Relaxed point defects in AgAl9P4Se8 (C2)

Each is one defect in a periodic cell, named by the atoms that it adds and removes. Nearby atoms may have rearranged, and its site needn't be the most stable one. Unless it was free, the lattice is the bulk crystal's, which may come from another functional.

One Se vacancy (Ag3Al27P12Se23, charge +2), relaxed in r2SCAN:
65
Lattice="0 -10.9799 0 8.2219 0 8.4506 -8.2458 -5.4899 8.4732" pbc="T T T"
Se -1.381 -1.347 1.529
Al -2.777 -11.002 2.902
Al 2.751 -5.535 2.867
Al -0.045 -2.758 2.859
Al -0.335 -7.842 3.152
P -1.376 -4.146 4.228
P 1.395 -1.391 4.183
P -4.149 -12.346 4.292
P -1.396 -9.569 4.253
P 1.357 -6.824 4.317
Al 0.012 -10.996 5.58
Al -5.474 -10.93 5.64
Al -2.831 -8.23 5.633
Al 2.768 -8.248 5.615
Al 2.711 -2.79 5.619
Al -2.691 -2.713 5.584
Al 0.009 -5.386 5.672
Se 4.229 -6.956 6.932
Se -1.229 -12.449 6.958
Se -4.215 -9.509 7.044
Se 6.693 -9.346 7.023
Se -6.606 -7.045 6.979
Se 6.812 -4.073 7.033
Se -6.834 -12.415 7.1
Se 1.324 -9.565 7.087
Se -1.325 -6.903 7.098
Se -4.162 -4.077 7.068
Se 1.252 -3.948 7.056
Se 4.173 -1.418 7.086
Al -2.727 -5.467 8.441
Al 2.749 -10.996 8.465
Ag 2.758 -5.506 8.521
Ag -2.861 -11.177 8.564
Se 1.32 -12.41 9.801
Se -6.832 -9.576 9.847
Se 4.146 -9.557 9.836
Se -4.127 -6.981 9.789
Se 6.741 -6.88 9.762
Se -1.284 -9.528 9.856
Se 1.191 -7.002 9.935
Se -1.341 -4.086 9.854
Se 4.267 -3.881 9.873
Se -4.479 -12.668 9.958
Al -2.806 -13.708 11.288
Al 2.777 -13.716 11.314
Al -0.01 -10.932 11.262
Al -2.631 -8.304 11.338
Al 2.665 -8.221 11.321
Al 5.404 -5.373 11.275
Al 0.007 -5.546 11.368
Al -5.142 -5.805 11.567
P -1.36 -12.35 12.582
P 4.141 -6.861 12.603
P -4.107 -15.105 12.708
P 1.367 -9.654 12.679
P -4.128 -9.58 12.67
P 1.362 -4.082 12.679
P -1.403 -6.859 12.771
Al -0.063 -13.717 14.015
Al -2.759 -11.035 13.982
Al 0.073 -8.233 14.042
Al 2.737 -5.526 13.985
Al -2.707 -16.407 14.136
Ag -0.177 -5.688 16.521
Al -0.01 -10.96 16.876

One Se vacancy (Ag3Al27P12Se23, charge -2), loosely relaxed in r2SCAN:
65
Lattice="0 -10.9799 0 8.2219 0 8.4506 -8.2458 -5.4899 8.4732" pbc="T T T"
Al 2.734 -10.929 2.846
Al 0.031 -8.249 2.856
Al 2.787 -5.587 2.898
Al -0.033 -2.75 2.877
P -1.387 -9.597 4.194
P -1.374 -4.144 4.227
P 1.421 -1.406 4.186
P -4.121 -12.354 4.274
P 1.33 -6.875 4.271
Al -0.002 -11.022 5.531
Al -2.846 -8.23 5.498
Al 5.473 -10.898 5.64
Al 2.809 -8.193 5.593
Al 0.021 -5.435 5.628
Al 2.69 -2.823 5.631
Al -2.692 -2.729 5.602
Se -1.196 -12.474 6.968
Se -6.81 -12.315 7.039
Se 1.361 -9.594 7.042
Se -4.229 -9.46 6.963
Se 6.707 -9.377 6.983
Se -6.721 -6.96 6.97
Se -1.363 -6.916 7.035
Se 4.109 -6.847 7.01
Se 1.365 -4.167 7.087
Se -4.134 -4.083 7.078
Se 4.14 -1.432 7.07
Ag 8.17 -0.002 8.401
Al 2.798 -10.986 8.498
Ag -2.649 -10.899 8.485
Al -2.704 -5.463 8.473
Ag 2.185 -6.215 9.174
Se 1.304 -12.378 9.822
Se 4.167 -9.638 9.848
Se -4.165 -6.883 9.831
Se 6.818 -6.882 9.809
Se -6.76 -14.968 9.927
Se -4.183 -12.465 9.926
Se -6.815 -9.613 9.878
Se -1.157 -9.283 9.92
Se -1.25 -4.246 9.941
Se 4.026 -4.12 9.851
Se 6.732 -1.57 9.914
Al 2.233 -7.663 11.217
Al -2.735 -13.774 11.304
Al 2.776 -13.717 11.318
Al 5.475 -11.056 11.271
Al -0.01 -10.872 11.281
Al 5.421 -5.409 11.267
Al -2.715 -8.197 11.359
Al 0.344 -5.841 11.612
P -1.369 -12.315 12.592
P 1.39 -9.528 12.56
P 4.09 -6.833 12.557
P -4.13 -15.1 12.695
P -4.129 -9.584 12.675
P 1.367 -3.987 12.73
P -1.487 -6.842 12.812
Al 2.688 -5.55 13.931
Al -0.07 -13.67 14.028
Al -2.796 -11.045 14.025
Al 2.748 -10.85 13.96
Al 0.084 -8.173 13.956
Se -1.408 -9.577 15.484
Al -0.022 -10.967 16.891

One Se vacancy (Ag3Al27P12Se23, charge -1, atomic moments summing to 0.4 μB), loosely relaxed in r2SCAN:
65
Lattice="0 -10.9799 0 8.2219 0 8.4506 -8.2458 -5.4899 8.4732" pbc="T T T"
Al -2.725 -11.061 2.89
Al 2.734 -10.928 2.855
Al 0.055 -8.239 2.857
Al 2.752 -5.53 2.921
Al -0.048 -2.745 2.89
P -1.37 -9.577 4.215
P 4.115 -9.61 4.239
P -1.376 -4.156 4.241
P 1.419 -1.404 4.195
P -4.147 -12.362 4.28
P 1.333 -6.868 4.294
Al -0.006 -11.033 5.542
Al -2.812 -8.239 5.57
Al 2.824 -8.181 5.625
Al 2.685 -2.82 5.647
Al -2.69 -2.723 5.591
Al 0.032 -5.425 5.664
Se -1.194 -12.496 6.974
Se -6.824 -12.339 7.045
Se -4.223 -9.475 7.003
Se 6.705 -9.395 6.995
Se -6.715 -6.965 6.954
Se -4.179 -4.083 7.036
Se 1.357 -9.597 7.059
Se -1.357 -6.894 7.097
Se 4.108 -6.834 7.064
Se 1.362 -4.141 7.121
Se 4.175 -1.421 7.056
Ag 8.163 -0.046 8.425
Al -8.228 -10.957 8.454
Ag -2.648 -10.953 8.494
Al 2.783 -11.005 8.464
Al -2.772 -5.46 8.464
Ag 2.065 -6.098 9.518
Se 1.315 -12.399 9.815
Se 4.22 -9.63 9.821
Se -4.178 -6.898 9.835
Se 6.825 -6.889 9.802
Se 4.022 -4.167 9.838
Se -1.407 -4.017 9.824
Se -6.761 -14.984 9.924
Se -4.275 -12.416 9.932
Se -6.824 -9.562 9.878
Se -1.152 -9.325 9.898
Se 6.682 -1.581 9.937
Al 2.633 -8.059 11.063
Al 0.141 -5.574 11.154
Al -2.837 -13.688 11.316
Al -0.016 -10.885 11.28
Al -2.681 -8.206 11.334
Al 5.443 -5.429 11.273
Al 2.774 -2.771 11.313
P -1.373 -12.32 12.613
P 1.408 -9.544 12.574
P 4.135 -6.88 12.583
P -4.114 -9.555 12.689
P -1.349 -6.808 12.681
P 1.336 -4.064 12.671
Al 2.717 -5.536 13.947
Al -0.071 -13.719 14.022
Al -2.808 -11.045 14.045
Al 2.748 -10.861 14.006
Al 0.071 -8.196 13.978
Al -2.69 -16.396 14.054
Se -1.398 -9.557 15.481

One P vacancy (Ag3Al27P11Se24, charge -3), loosely relaxed in r2SCAN:
65
Lattice="0 -10.9799 0 8.2219 0 8.4506 -8.2458 -5.4899 8.4732" pbc="T T T"
Se -1.531 -1.474 1.578
Se 1.146 -9.385 1.836
Al 2.647 -10.894 2.871
Al -0.045 -2.746 2.878
Al 2.662 -5.624 2.954
Al -2.494 -10.835 3.208
Al -0.269 -8.754 3.787
P -1.377 -4.177 4.214
P 4.092 -4.122 4.221
P 1.449 -1.449 4.169
P 4.097 -9.625 4.263
P 1.299 -6.904 4.383
Al -2.5 -8.394 4.929
Al -0.067 -10.883 5.277
Al -2.687 -2.722 5.539
Al -5.409 -10.903 5.558
Al 2.703 -2.772 5.61
Al 2.78 -8.197 5.662
Al -0.003 -5.442 5.681
Se -3.939 -9.411 6.647
Se -1.215 -12.387 6.833
Se -6.672 -6.999 6.947
Se 4.338 -6.995 6.995
Se 1.235 -3.928 7.041
Se -6.819 -12.327 7.071
Se 1.374 -9.606 7.098
Se -1.367 -6.873 7.072
Se -4.173 -4.072 7.052
Se 4.18 -1.415 7.091
Ag -2.856 -11.066 8.381
Al -2.722 -5.496 8.416
Ag 2.734 -5.543 8.437
Al 2.766 -10.944 8.482
Al 8.173 -5.502 8.486
Ag -8.116 -5.58 8.592
Se 1.294 -12.383 9.816
Se 6.771 -6.852 9.769
Se 4.194 -3.905 9.836
Se -6.809 -9.599 9.865
Se 4.155 -9.595 9.869
Se -1.357 -9.498 9.903
Se 1.138 -6.989 9.904
Se -4.181 -6.837 9.85
Se -1.369 -4.063 9.886
Se -4.321 -12.518 9.963
Al 2.686 -8.203 11.24
Al 5.472 -5.408 11.16
Al -0.045 -10.91 11.274
Al -2.757 -8.243 11.335
Al 2.781 -2.734 11.3
Al -2.837 -13.717 11.365
Al -0.014 -5.533 11.365
P 4.124 -6.821 12.488
P -1.347 -12.356 12.63
P 1.362 -9.616 12.643
P 4.072 -12.376 12.704
P -1.433 -6.863 12.742
P 1.37 -4.086 12.675
Al -2.759 -11.024 14.014
Al 0.058 -8.214 14.017
Al 2.782 -5.563 13.952
Al -2.739 -16.405 14.104
Al -0.031 -13.729 14.052
Se -1.415 -15.007 15.479
Se -1.404 -9.541 15.487

One P vacancy (Ag3Al27P11Se24, charge +1), relaxed in r2SCAN:
65
Lattice="0 -10.9799 0 8.2219 0 8.4506 -8.2458 -5.4899 8.4732" pbc="T T T"
Se 1.369 -4.073 1.456
Al 2.703 -10.94 2.792
Al 0.043 -8.253 2.845
Al -2.747 -11.024 2.921
Al 2.764 -5.547 2.906
Al -2.676 -5.337 2.95
Al -0.099 -2.793 2.953
P 4.067 -9.65 4.228
P -1.377 -9.567 4.225
P -4.046 -6.828 4.189
P 1.394 -1.405 4.165
P -4.154 -12.368 4.281
P 1.304 -6.845 4.262
Al -0.007 -11.029 5.521
Al -0.029 -5.383 5.539
Al -2.677 -2.771 5.507
Al -2.801 -8.253 5.599
Al 2.767 -8.205 5.593
Al 2.71 -2.756 5.583
Al -5.464 -10.933 5.657
Se -1.229 -12.534 6.892
Se -4.223 -9.472 7.035
Se 6.712 -9.459 7.024
Se -6.702 -7.005 6.985
Se 4.246 -6.967 6.958
Se -1.331 -6.841 7.025
Se -4.117 -4.088 7
Se 6.829 -4.09 7.032
Se 1.207 -3.976 6.957
Se -6.837 -12.397 7.114
Se 1.306 -9.584 7.057
Se 4.146 -1.425 7.096
Al 8.221 -5.482 8.448
Ag 8.19 -0.083 8.441
Ag -2.718 -11.054 8.458
Al 2.732 -10.983 8.459
Al -2.747 -5.482 8.468
Ag 2.75 -5.471 8.462
Se 1.31 -12.415 9.799
Se 4.165 -9.573 9.841
Se -4.169 -6.912 9.808
Se -6.778 -14.968 9.887
Se -1.242 -9.461 9.889
Se 6.794 -6.833 9.883
Se -1.356 -4.083 9.876
Se -4.286 -12.487 9.952
Se 1.228 -6.959 9.951
Se 4.265 -3.964 9.97
Se 6.703 -1.549 10.008
Al 2.751 -13.729 11.325
Al -0.012 -10.925 11.28
Al -2.697 -8.247 11.314
Al 2.709 -8.197 11.316
Al -2.835 -13.718 11.355
Al -0.01 -5.539 11.386
P -1.35 -12.352 12.622
P -4.126 -9.567 12.68
P 1.393 -9.641 12.678
P 1.349 -4.077 12.701
P -1.427 -6.863 12.757
Al -2.77 -11.031 13.995
Al 0.056 -8.223 14.03
Al 2.704 -5.551 13.998
Al -2.76 -16.412 14.098
Al -0.083 -13.738 14.064

One P vacancy (Ag3Al27P11Se24, charge -1), relaxed in r2SCAN:
65
Lattice="0 -10.9799 0 8.2219 0 8.4506 -8.2458 -5.4899 8.4732" pbc="T T T"
Al -0.019 -5.436 0.106
Ag -0.119 -0.238 0.247
Se -1.461 -6.599 1.665
Se -1.427 -1.777 1.901
Al 0.029 -8.173 2.891
Al -2.75 -11.108 3.011
Al -2.889 -4.979 3.269
Al 0.137 -3.083 3.255
P -1.377 -9.56 4.228
P 1.549 -1.366 4.157
P 1.378 -6.829 4.279
Al 0.136 -4.984 5.202
Al -2.9 -3.076 5.203
Al -0.005 -11.111 5.442
Al -2.782 -8.17 5.564
Al 2.786 -8.206 5.585
Al 2.809 -2.71 5.613
Al -5.513 -10.882 5.683
Se -1.317 -12.767 6.557
Se -1.298 -6.582 6.786
Se 1.297 -9.622 7.024
Se -4.162 -9.451 7.021
Se -6.803 -7.014 7.023
Se 4.307 -7.034 6.971
Se 1.366 -3.957 6.98
Se 6.803 -9.536 7.061
Se -4.288 -4.07 7.079
Se 6.794 -4.09 7.062
Se 4.232 -1.39 7.146
Se -6.876 -12.349 7.164
Ag -2.604 -11.21 8.215
Al -2.742 -5.433 8.355
Al 2.732 -10.977 8.455
Ag 2.757 -5.584 8.456
Se 1.232 -12.377 9.754
Se -4.127 -6.863 9.765
Se -1.331 -4.086 9.843
Se -6.826 -14.939 9.909
Se -4.19 -12.487 9.904
Se -6.72 -9.556 9.854
Se 4.165 -9.62 9.883
Se -1.32 -9.528 9.85
Se 1.173 -7.02 9.923
Se 4.121 -3.946 9.934
Al -5.489 -16.375 11.248
Al -2.782 -13.716 11.331
Al 2.665 -13.685 11.292
Al -5.435 -11.066 11.331
Al -0.04 -10.911 11.275
Al -2.713 -8.25 11.278
Al 2.676 -8.205 11.32
Al -0.018 -5.558 11.362
P -1.328 -12.365 12.638
P 4.084 -6.83 12.631
P -4.121 -15.107 12.695
P 3.919 -12.334 12.748
P -4.091 -9.582 12.675
P 1.338 -9.619 12.689
P -1.449 -6.872 12.737
P 1.316 -4.091 12.699
Al -2.759 -11.049 14.01
Al -0.003 -8.228 14.047
Al 2.651 -5.579 14.05
Al -2.734 -16.395 14.103
Al -0.063 -13.74 14.099

One P vacancy (Ag3Al27P11Se24, charge -2, atomic moments summing to 0.3 μB), loosely relaxed in r2SCAN:
65
Lattice="0 -10.9799 0 8.2219 0 8.4506 -8.2458 -5.4899 8.4732" pbc="T T T"
Al -0.006 -5.529 0.06
Ag -0.152 -0.231 0.237
Se -1.405 -6.773 1.487
Se -1.434 -1.741 1.889
Al 0.03 -8.201 2.802
Al -2.732 -11.085 3.033
Al 0.219 -3.019 3.158
Al -2.721 -4.943 3.566
P -1.377 -9.529 4.23
P -4.089 -6.818 4.234
P 1.319 -6.826 4.217
P 1.555 -1.314 4.161
Al -0.042 -4.966 4.922
Al -2.993 -3.01 5.324
Al -0.021 -11.084 5.428
Al -2.784 -8.184 5.637
Al 2.738 -8.164 5.558
Al 2.729 -2.747 5.608
Se -1.302 -12.736 6.571
Se 1.231 -4.059 6.842
Se -1.342 -6.713 6.917
Se 1.293 -9.604 7.022
Se -4.19 -9.489 7.036
Se 6.79 -9.518 7.046
Se -6.827 -6.996 7.015
Se 4.25 -6.991 6.951
Se -6.839 -12.372 7.094
Se 6.8 -4.116 7.054
Se 4.2 -1.407 7.133
Se -4.32 -4.086 7.18
Ag -2.567 -11.212 8.213
Al 2.733 -10.96 8.447
Al -2.762 -5.51 8.383
Ag 2.773 -5.438 8.457
Se 1.281 -12.384 9.775
Se -6.715 -9.597 9.77
Se -4.147 -6.887 9.831
Se -6.784 -14.987 9.893
Se -4.169 -12.47 9.907
Se 4.155 -9.618 9.892
Se -1.304 -9.511 9.858
Se 1.229 -6.97 9.934
Se -1.351 -4.125 9.856
Se 4.266 -4.04 10.077
Al -5.462 -16.356 11.277
Al -2.773 -13.709 11.329
Al 2.748 -13.725 11.309
Al -5.466 -11.063 11.316
Al -0.021 -10.903 11.27
Al -2.716 -8.263 11.3
Al 2.715 -8.153 11.345
Al -0.004 -5.553 11.379
P -1.322 -12.353 12.629
P -4.12 -15.067 12.711
P -4.123 -9.584 12.677
P 1.336 -9.574 12.672
P -1.459 -6.862 12.746
P 1.345 -4.093 12.706
P 3.914 -12.287 12.757
Al -2.77 -11.042 13.998
Al -0.018 -8.224 14.05
Al -2.753 -16.388 14.109
Al -0.058 -13.746 14.076
Al 2.685 -10.85 14.108
Al 2.686 -5.57 14.07

One Ag vacancy (Ag2Al27P12Se24, charge -1), relaxed in r2SCAN:
65
Lattice="0 -10.9799 0 8.2219 0 8.4506 -8.2458 -5.4899 8.4732" pbc="T T T"
Se 1.34 -9.606 1.382
Se -1.374 -1.334 1.426
Al 2.675 -10.892 2.798
Al 0.071 -8.301 2.841
Al -0.096 -2.68 2.843
Al -2.689 -11.063 2.895
Al 2.732 -5.551 2.912
P 4.109 -9.658 4.222
P -1.372 -4.141 4.218
P 4.109 -4.09 4.223
P 1.412 -1.385 4.166
P -4.145 -12.342 4.297
P -1.391 -9.561 4.25
P 1.325 -6.885 4.29
Al -0.013 -11.035 5.53
Al -5.486 -10.92 5.641
Al -2.819 -8.238 5.599
Al 2.809 -8.227 5.574
Al 0.011 -5.432 5.618
Al 2.695 -2.751 5.594
Al -2.698 -2.74 5.583
Se -1.24 -12.469 6.965
Se -4.299 -9.413 7.025
Se 4.3 -7.018 6.956
Se 6.823 -4.091 7.04
Se 1.257 -3.986 7.012
Se -6.838 -12.4 7.09
Se 1.334 -9.578 7.055
Se -1.345 -6.898 7.092
Se -4.168 -4.09 7.053
Se 4.161 -1.414 7.086
Ag -2.804 -11.012 8.448
Al 8.221 -5.501 8.449
Al 2.748 -10.984 8.454
Al -2.775 -5.495 8.463
Ag 2.797 -5.521 8.463
Se 1.321 -12.386 9.827
Se -4.184 -6.905 9.834
Se 6.811 -6.912 9.827
Se -6.851 -9.581 9.882
Se 4.141 -9.583 9.866
Se -1.279 -9.473 9.909
Se 1.22 -6.973 9.947
Se -1.363 -4.09 9.864
Se 4.275 -3.921 9.897
Se -4.318 -12.504 9.956
Al -2.835 -13.716 11.343
Al -0.036 -10.92 11.302
Al -2.72 -8.241 11.327
Al 2.672 -8.228 11.333
Al 5.457 -5.431 11.278
Al 2.792 -2.748 11.32
Al -0.012 -5.545 11.383
P -1.348 -12.375 12.626
P 4.119 -6.853 12.621
P 1.346 -9.627 12.703
P 1.364 -4.071 12.667
P -1.435 -6.872 12.751
Al -2.756 -11.038 14.002
Al 2.663 -5.571 14.022
Al -2.701 -16.38 14.119
Al -0.098 -13.79 14.076
Al 0.067 -8.169 14.077
Se -1.366 -15.095 15.538
Se 1.348 -6.823 15.492

One Al vacancy (Ag3Al26P12Se24, charge -3), relaxed in r2SCAN:
65
Lattice="0 -10.9799 0 8.2219 0 8.4506 -8.2458 -5.4899 8.4732" pbc="T T T"
Se 1.459 -9.443 1.504
Se 1.383 -4.098 1.485
Se -1.471 -1.495 1.539
Al 2.689 -10.916 2.844
Al -2.679 -5.529 2.815
Al -2.696 -11.043 2.939
Al -0.047 -8.174 2.872
Al 2.66 -5.454 2.905
Al 0.023 -2.802 2.882
P 4.111 -9.644 4.228
P 4.109 -4.085 4.223
P 1.402 -1.362 4.214
P -4.143 -12.345 4.289
P -1.37 -9.58 4.286
P 1.324 -6.869 4.326
P -1.388 -4.153 4.26
Al -0.014 -11.035 5.581
Al -2.848 -8.276 5.602
Al 2.818 -8.188 5.578
Al 0.008 -5.429 5.638
Al 2.724 -2.751 5.592
Al -2.709 -2.738 5.585
Se 4.311 -6.969 6.922
Se -1.249 -12.483 6.993
Se -6.84 -12.411 7.038
Se -4.299 -9.482 7
Se 1.264 -3.962 7.019
Se 1.355 -9.572 7.078
Se -1.37 -6.911 7.103
Se -4.198 -4.089 7.063
Se 4.184 -1.407 7.099
Ag 2.799 -5.521 8.441
Ag -2.803 -11.011 8.473
Al 2.769 -10.982 8.469
Ag -8.232 -5.506 8.471
Al -2.792 -5.493 8.456
Se 1.349 -12.402 9.82
Se -4.207 -6.899 9.824
Se -1.379 -4.081 9.845
Se 4.174 -9.579 9.862
Se -1.284 -9.45 9.909
Se 1.233 -6.984 9.925
Se 6.815 -6.924 9.886
Se 4.279 -3.993 9.927
Se -4.323 -12.455 9.997
Al -2.841 -13.678 11.347
Al -0.031 -10.92 11.285
Al -2.746 -8.238 11.333
Al 2.683 -8.228 11.336
Al -0.006 -5.54 11.338
Al 2.828 -2.784 11.323
P -1.346 -12.358 12.599
P 4.122 -6.861 12.632
P 1.347 -4.087 12.64
P 1.364 -9.643 12.664
P -1.419 -6.847 12.705
Al -2.683 -10.937 14.015
Al -0.05 -8.294 14.039
Al 2.677 -5.553 13.979
Al -2.71 -16.406 14.079
Al 0.022 -13.663 14.055
Al 2.656 -11.016 14.109
Se -1.478 -14.936 15.425
Se -1.413 -9.58 15.442
Se 1.454 -6.99 15.375

One interstitial Se atom (Ag3Al27P12Se25, charge -2), loosely relaxed in r2SCAN:
67
Lattice="0 -10.9799 0 8.2219 0 8.4506 -8.2458 -5.4899 8.4732" pbc="T T T"
Ag 0 -10.961 0.014
Al 0.029 -5.529 0.097
Se 1.427 -9.34 1.477
Se -1.408 -6.911 1.455
Se 1.395 -4.091 1.51
Al 2.699 -10.798 2.827
Al -2.726 -11.107 2.893
Al -2.726 -5.436 2.946
Al 0.056 -8.157 3.021
Al -0.068 -2.743 2.99
Al 2.67 -5.499 3.11
P 1.424 -1.303 4.146
P -1.398 -9.636 4.173
P -4.141 -12.386 4.321
P 3.801 -9.463 4.411
P -1.367 -4.158 4.381
P 1.176 -6.694 4.545
Al -0.021 -11.007 5.548
Al -2.921 -8.428 5.496
Al 2.912 -2.546 5.5
Al 5.479 -5.429 5.669
Al -2.726 -2.767 5.673
Al 2.582 -8.096 5.795
Al -0.161 -5.239 6.151
Se 1.639 -3.793 6.917
Se -1.25 -12.416 6.963
Se -4.345 -9.541 7.017
Se -1.509 -7.279 6.954
Se -6.704 -6.994 7.037
Se 4.283 -6.966 7.031
Se -4.25 -4.169 7.049
Se 4.301 -1.239 6.987
Se -6.833 -12.426 7.144
Se 1.217 -9.607 7.209
Se 6.851 -4.072 7.225
Al -2.762 -5.704 8.255
Al 2.751 -11.06 8.412
Se -0.884 -4.415 8.398
Ag -2.803 -11.025 8.508
Ag 2.768 -5.487 8.528
Se 1.321 -12.447 9.851
Se 4.131 -9.649 9.863
Se -1.224 -9.471 9.857
Se 1.222 -7.002 9.934
Se -4.159 -6.875 9.904
Se 4.299 -3.976 9.978
Se 6.753 -1.546 9.951
Se -4.352 -12.375 10.094
Al -0.035 -10.915 11.281
Al -2.619 -8.255 11.323
Al 2.666 -8.263 11.305
Se -1.88 -4.461 11.311
Al 2.807 -2.777 11.346
Al 0.124 -5.652 11.531
Al -3.031 -13.45 11.702
P 4.097 -6.915 12.597
P 1.38 -9.688 12.696
P -4.048 -9.524 12.694
P 1.423 -4.081 12.729
P -1.347 -12.191 12.756
P -1.313 -7.053 12.874
Al -2.611 -16.2 13.707
Al -0.065 -13.723 14.028
Al 2.71 -5.583 14.009
Al 2.711 -11.01 14.089
Al 0.099 -8.346 14.162
Se -1.496 -14.946 15.393

One interstitial P atom (Ag3Al27P13Se24, charge +1), loosely relaxed in r2SCAN:
67
Lattice="0 -10.9799 0 8.2219 0 8.4506 -8.2458 -5.4899 8.4732" pbc="T T T"
Se 1.382 -4.134 1.444
Se -1.217 -1.232 1.614
P 0.556 -10.517 1.986
Al 0.01 -8.35 2.83
Al -2.745 -5.468 2.835
Al 2.63 -0.131 2.872
Al -2.782 -10.953 3.05
Al 2.656 -5.558 3.02
Al 0.02 -2.819 3.033
P 4.001 -9.713 4.213
P -4.168 -12.369 4.32
P 1.26 -6.95 4.32
P -1.385 -4.21 4.282
P 4.073 -4.121 4.288
P -1.448 -9.526 4.386
P 1.442 -1.512 4.387
Al -0.05 -11.065 5.613
Al 5.431 -10.977 5.607
Al 2.741 -8.267 5.611
Al -2.699 -2.759 5.599
Al -2.901 -8.24 5.685
Al -0.022 -5.516 5.707
Al 2.697 -2.883 5.786
Se 6.638 -9.408 6.934
Se -6.714 -7.027 6.937
Se -1.237 -12.56 7.024
Se 4.213 -7.01 6.967
Se -4.172 -4.134 7.012
Se 1.303 -9.604 7.115
Se -4.383 -9.455 7.072
Se 1.219 -4.108 7.145
Se 6.797 -4.11 7.055
Se -1.402 -6.955 7.166
Se 4.187 -1.449 7.177
Ag -7.813 -15.994 8.039
Ag -2.784 -11.01 8.353
Al 2.732 -11.006 8.485
Al -2.818 -5.524 8.486
Al 8.192 -5.537 8.457
Ag 2.895 -5.48 8.621
Se -6.28 -14.236 9.569
Se 1.307 -12.428 9.826
Se -4.233 -6.962 9.838
Se 6.777 -6.959 9.811
Se 4.141 -9.596 9.886
Se -1.354 -9.494 9.906
Se 1.197 -6.989 9.91
Se -1.413 -4.114 9.879
Se 4.403 -3.828 9.938
Se -4.289 -12.437 10.025
Al -0.074 -10.949 11.253
Al 2.637 -8.225 11.311
Al 2.785 -2.756 11.319
Al -2.86 -13.806 11.387
Al -2.776 -8.284 11.358
Al -0.034 -5.577 11.357
P -1.405 -12.373 12.583
P 1.311 -9.65 12.643
P 4.116 -6.887 12.593
P 1.337 -4.099 12.649
P -1.462 -6.887 12.748
Al 2.705 -5.566 13.943
Al -0.104 -13.735 13.979
Al -2.788 -11.079 14.024
Al 2.709 -10.9 14.047
Al -0.006 -8.256 14.022
Se 1.331 -12.354 15.438

One interstitial P atom (Ag3Al27P13Se24, charge +3), relaxed in r2SCAN:
67
Lattice="0 -10.9799 0 8.2219 0 8.4506 -8.2458 -5.4899 8.4732" pbc="T T T"
P 0.611 -0.597 0.966
Se 1.428 -9.484 1.487
Al -2.736 -5.419 2.822
Al 2.764 -5.57 2.944
Al 2.8 -0.027 2.894
Al -2.826 -10.94 2.988
Al -0.056 -8.151 2.958
Al -0.006 -2.827 2.958
P 4.125 -4.097 4.242
P 1.402 -1.394 4.208
P -4.133 -12.382 4.321
P -1.365 -9.592 4.275
P 4.102 -9.636 4.258
P 1.34 -6.869 4.335
P -1.38 -4.181 4.282
Al -5.359 -5.568 5.522
Al -5.475 -10.959 5.631
Al -0.001 -11.047 5.609
Al -2.762 -8.22 5.611
Al 2.781 -8.239 5.635
Al 2.713 -2.788 5.628
Al -2.68 -2.746 5.636
Al 5.452 -10.928 5.658
Al 0.019 -5.446 5.688
Se -6.384 -7.321 6.923
Se -1.259 -12.463 7.036
Se -4.212 -9.492 7.015
Se 4.255 -6.973 6.997
Se -6.819 -12.419 7.11
Se 1.321 -9.588 7.103
Se 6.603 -9.315 7.069
Se -1.311 -6.936 7.131
Se -4.148 -4.121 7.103
Se 6.841 -4.102 7.072
Se 1.228 -3.942 7.056
Se 4.172 -1.439 7.121
Al -8.222 -11.003 8.486
Al 2.72 -11.026 8.477
Al -2.703 -5.509 8.503
Ag 2.807 -5.424 8.499
Ag -2.807 -11.074 8.592
Se 1.314 -12.455 9.834
Se 4.138 -9.581 9.844
Se 6.794 -6.911 9.81
Se -6.822 -9.606 9.904
Se -1.257 -9.442 9.894
Se -4.11 -6.925 9.887
Se 1.239 -6.939 9.935
Se -1.329 -4.088 9.904
Se 4.337 -3.849 9.928
Se -4.402 -12.603 9.967
Se 6.74 -1.431 9.958
Al -0.042 -10.954 11.24
Al -2.826 -13.739 11.345
Al 2.668 -8.22 11.306
Al -2.657 -8.271 11.392
Al 0.013 -5.55 11.395
Al 2.778 -2.763 11.356
P -1.376 -12.346 12.602
P 1.387 -9.708 12.631
P 4.192 -6.896 12.567
P -1.367 -6.853 12.842
P 1.361 -4.122 12.769
Al -0.088 -13.675 14.045
Al -2.767 -11.042 14.022
Al 0.069 -8.364 14.009
Ag 0.109 -5.553 15.551
